Relaxed structures: Pnma CaTiO3(001) on P42/mnm MgF2(100)

1 cell of CaTiO3(001) on 3 of MgF2(100), with [100] along [01-1]; the film is strained by +3.6% and −3.1% in the plane and +0.0% along its normal. The learned potential PET-MAD placed the film on the substrate, for up to three pairs of terminations. DFT then relaxed up to 6 Å on each side of the interface, with the rest of the substrate held and the rest of the film rigid, and the same atoms of each slab alone.

The strained slab of Pnma CaTiO3(001) alone (14 Ca, 42 O and 14 Ti atoms), relaxed in r2SCAN+rVV10:
70
Lattice="3.0267 4.5863 0 -6.0533 4.5863 0 0 0 32" pbc="T T F"
O -3.648 3.727 7.044
O -0.512 1.384 7.054
O -0.192 5.505 7.513
Ca -1.476 3.523 7.761
Ti 1.541 4.831 7.964
Ca -4.458 5.837 7.968
Ti -1.408 7.055 7.978
O -3.192 7.835 7.982
O 0.401 3.262 9.067
O -2.32 5.32 9.063
O -1.246 1.016 9.589
O -3.846 2.994 9.605
O -4.728 5.54 10.226
Ti -0.063 2.324 10.612
Ti -3.104 4.616 10.626
Ca -0.247 5.532 10.628
Ca -3.001 8.204 10.681
O -1.539 3.494 11.021
O -2.503 6.07 11.742
O 1.021 3.371 11.773
O -0.494 1.077 12.188
O -3.99 3.761 12.213
O -0.03 5.806 12.907
Ti 1.424 4.568 13.316
Ca -4.496 5.9 13.273
Ti -1.602 6.862 13.316
Ca -1.734 3.239 13.358
O -3.173 7.92 13.723
O 0.311 3.421 14.448
O -2.235 5.356 14.437
O -1.204 1.131 14.862
O -3.751 3.064 14.875
O -4.687 5.628 15.588
Ti -0.089 2.275 15.996
Ti -3.116 4.569 15.998
Ca -0.221 5.532 15.955
Ca -2.984 8.193 16.039
O -1.544 3.512 16.404
O 1.025 3.422 17.13
O -2.482 6.075 17.119
O -0.487 1.127 17.543
O -3.994 3.781 17.555
O -0.03 5.806 18.269
Ca -4.496 5.9 18.635
Ca -1.734 3.239 18.72
Ti 1.424 4.568 18.678
Ti -1.602 6.862 18.678
O -3.173 7.92 19.085
O 0.311 3.421 19.81
O -2.235 5.356 19.799
O -1.212 1.147 20.218
O -3.738 3.055 20.241
O -4.704 5.613 20.969
Ca -0.216 5.5 21.316
Ti -0.125 2.203 21.387
Ti -3.141 4.502 21.377
Ca -2.974 8.165 21.363
O -1.516 3.564 21.768
O 1.052 3.513 22.405
O -2.399 6.119 22.393
O -0.583 1.259 22.925
O -3.926 3.796 22.928
Ca -1.784 3.273 24.033
Ti 1.294 4.277 24.032
O -0.02 5.87 24.023
Ti -1.809 6.638 24.022
Ca -4.769 5.582 24.238
O -3.027 8.185 24.494
O 0.322 3.135 24.942
O -2.593 5.377 24.955
